Relaxed point defects in Dy5Os2O12 (C2/m)

Each is one defect in a periodic cell, named by the atoms that it adds and removes. Nearby atoms may have rearranged, and its site needn't be the most stable one. Unless it was free, the lattice is the bulk crystal's, which may come from another functional.

One O vacancy (Dy30O71Os12), relaxed in r2SCAN:
113
Lattice="0.0012 -11.2412 -0.0003 -8.478 -2.8092 7.0975 -27.1353 -5.6174 7.1161" pbc="T T T"
Dy -2.792 -8.409 0.997
Dy -2.793 -2.832 1.001
O -6.881 -8.426 2.098
O -6.897 -2.815 2.135
O -6.969 -11.258 2.319
Dy -4.629 -11.243 2.332
O -6.979 -5.604 2.332
Dy -4.63 -5.618 2.332
O -9.207 -9.844 2.95
O -9.215 -12.642 2.968
O -9.213 -7.021 2.965
O -9.222 -4.217 2.978
Os -7.34 -9.67 3.548
Os -7.353 -12.817 3.585
Os -7.346 -7.193 3.554
Os -7.361 -4.045 3.593
O -5.471 -12.647 4.147
O -11.698 -9.834 4.143
O -5.463 -9.84 4.129
O -11.703 -7.026 4.147
O -11.707 -12.65 4.165
O -5.482 -7.018 4.152
O -11.712 -4.207 4.174
O -5.489 -4.219 4.165
Dy -16.302 -14.051 4.764
O -13.961 -14.045 4.794
Dy -10.075 -11.245 4.765
O -7.721 -11.232 4.8
Dy -16.298 -8.429 4.767
O -13.946 -8.435 4.781
Dy -10.081 -5.615 4.773
O -7.733 -5.631 4.808
O -14.037 -11.234 4.99
O -7.807 -8.438 4.993
O -14.047 -5.626 5.006
O -7.835 -2.805 5.063
Dy -11.925 -14.049 6.104
Dy -18.168 -11.222 6.087
Dy -11.924 -8.43 6.084
Dy -18.17 -5.637 6.091
O -22.661 -15.466 6.593
O -16.459 -12.656 6.553
O -22.646 -12.636 6.574
O -10.222 -12.646 6.611
O -22.66 -9.839 6.589
O -16.453 -9.822 6.581
O -10.23 -9.845 6.562
O -22.676 -7.015 6.608
O -16.454 -7.035 6.585
O -10.232 -7.016 6.566
O -16.46 -4.205 6.556
O -10.223 -4.211 6.616
Dy -20.901 -14.052 7.062
Dy -14.712 -11.236 7.089
Dy -20.912 -8.427 7.095
Dy -8.481 -8.432 7.09
Dy -14.719 -5.623 7.112
Dy -27.171 -16.856 7.213
O -19.175 -15.466 7.624
O -25.379 -12.653 7.613
O -12.968 -12.655 7.629
O -19.175 -12.637 7.616
O -25.387 -9.827 7.622
O -19.173 -9.841 7.635
O -12.973 -9.819 7.607
O -19.174 -7.014 7.642
O -12.975 -7.038 7.611
O -12.97 -4.206 7.632
O -25.421 -15.453 7.65
O -25.43 -7.021 7.661
Dy -17.483 -14.052 8.102
Dy -23.692 -11.239 8.103
Dy -17.481 -8.426 8.118
Dy -23.713 -5.618 8.125
O -21.567 -14.055 9.187
O -27.786 -11.235 9.185
O -21.575 -8.421 9.207
O -27.876 -14.047 9.359
Dy -25.541 -14.023 9.432
O -21.659 -11.234 9.406
Dy -19.313 -11.242 9.438
Dy -25.546 -8.454 9.439
O -27.88 -8.427 9.363
O -21.673 -5.622 9.417
Dy -19.322 -5.617 9.448
O -30.086 -15.441 10.044
O -30.135 -12.648 10.04
O -23.901 -12.634 10.043
O -30.14 -9.826 10.048
O -23.904 -9.845 10.046
O -30.092 -7.035 10.049
O -23.918 -15.452 10.055
O -23.922 -7.024 10.061
Os -28.24 -15.67 10.554
Os -22.048 -15.285 10.644
Os -22.039 -12.812 10.635
Os -28.265 -12.474 10.645
Os -28.267 -10 10.645
Os -28.245 -6.806 10.559
Os -22.046 -9.666 10.65
Os -22.054 -7.192 10.657
O -26.437 -15.444 11.202
O -26.392 -12.649 11.237
O -26.394 -9.826 11.244
O -26.441 -7.033 11.205
Dy -30.964 -14.031 11.879
O -28.651 -13.942 11.917
O -28.656 -8.534 11.922
Dy -30.971 -8.446 11.892
O -28.717 -16.857 12.028
O -28.736 -11.238 12.093
Dy -32.821 -16.858 13.198
Dy -32.836 -11.238 13.211
